Relaxed point defects in Sr3Ti2O7 (I4/mmm)

Each is one defect in a periodic cell, named by the atoms that it adds and removes. Nearby atoms may have rearranged, and its site needn't be the most stable one. Unless it was free, the lattice is the bulk crystal's, which may come from another functional.

One Sr vacancy (O63Sr26Ti18, charge -2), loosely relaxed in r2SCAN:
107
Lattice="11.7063 0 0 0 11.7063 0 5.8531 5.8531 10.1716" pbc="T T T"
Sr 3.881 3.883 0.011
Sr 7.827 3.88 0.01
Sr 11.709 3.884 0.022
O 5.853 5.854 0.032
Sr 3.882 7.827 0.011
Sr 7.827 7.826 0.011
Sr 11.707 7.824 0.022
Sr 3.884 11.707 0.023
Sr 7.824 11.705 0.021
Sr 11.707 11.706 0.08
O 3.913 1.955 1.921
O 7.794 1.954 1.921
O 11.706 2.005 1.943
O 1.955 3.911 1.921
O 5.853 3.896 1.95
O 9.75 3.912 1.92
O 7.809 5.852 1.949
O 1.956 7.792 1.923
O 9.749 7.793 1.922
O 3.911 9.748 1.923
O 7.792 9.749 1.923
O 11.706 9.696 1.944
O 2.006 11.705 1.944
O 9.696 11.706 1.944
Ti 5.851 1.945 1.983
Ti 1.948 5.853 1.984
O 3.897 5.851 1.951
Ti 5.853 5.851 1.955
Ti 9.758 5.851 1.984
O 11.706 5.851 1.97
O 5.852 7.808 1.95
Ti 5.855 9.756 1.983
O 5.851 11.705 1.97
Ti 1.918 1.921 2.068
Ti 9.785 1.919 2.066
Ti 1.923 9.787 2.066
Ti 9.789 9.785 2.067
Sr 3.91 3.912 3.741
Sr 7.795 3.91 3.741
Sr 11.706 3.895 3.744
Sr 3.918 7.79 3.742
Sr 7.795 7.793 3.742
Sr 11.706 7.808 3.745
Sr 3.897 11.708 3.747
Sr 7.807 11.707 3.746
O 5.856 5.85 3.936
O 9.765 5.852 3.944
O 13.646 5.854 3.945
O 9.621 9.624 3.929
O 13.793 9.616 3.929
O 5.851 9.766 3.944
O 5.854 13.648 3.944
O 9.622 13.791 3.929
O 13.79 13.789 3.93
O 3.918 3.918 6.222
O 7.791 3.915 6.222
O 11.708 3.859 6.211
O 3.917 7.793 6.222
O 7.793 7.79 6.222
O 11.709 7.849 6.211
O 3.859 11.705 6.211
O 7.851 11.707 6.211
O 11.709 11.709 6.321
Sr 5.853 5.857 6.425
Sr 9.74 5.855 6.426
Sr 13.678 5.854 6.426
Sr 5.857 9.74 6.427
Sr 9.793 9.791 6.39
Sr 13.621 9.793 6.391
Sr 9.79 13.625 6.39
Sr 13.628 13.624 6.391
Sr 5.854 13.674 6.426
O 7.812 5.854 8.212
O 11.71 5.855 8.167
O 15.606 5.854 8.215
O 5.855 7.811 8.214
Ti 7.805 7.806 8.21
O 9.76 7.809 8.195
Ti 11.709 7.81 8.187
O 13.659 7.811 8.194
Ti 15.611 7.805 8.209
O 7.813 9.757 8.194
O 15.608 9.758 8.194
O 5.856 11.708 8.167
Ti 7.81 11.709 8.188
Ti 11.709 11.709 8.173
Ti 15.607 11.709 8.188
O 7.811 13.656 8.195
O 15.608 13.657 8.195
O 5.855 15.605 8.212
Ti 7.805 15.613 8.209
O 9.759 15.607 8.195
Ti 11.709 15.607 8.187
O 13.658 15.606 8.194
Ti 15.612 15.612 8.21
O 11.709 9.749 8.257
O 9.75 11.708 8.254
O 13.669 11.708 8.257
O 11.709 13.668 8.254
O 7.806 7.801 10.155
O 11.709 7.769 10.154
O 15.612 7.803 10.156
O 7.77 11.706 10.154
O 15.645 11.706 10.154
O 7.803 15.61 10.156
O 11.707 15.644 10.154
O 15.609 15.609 10.155
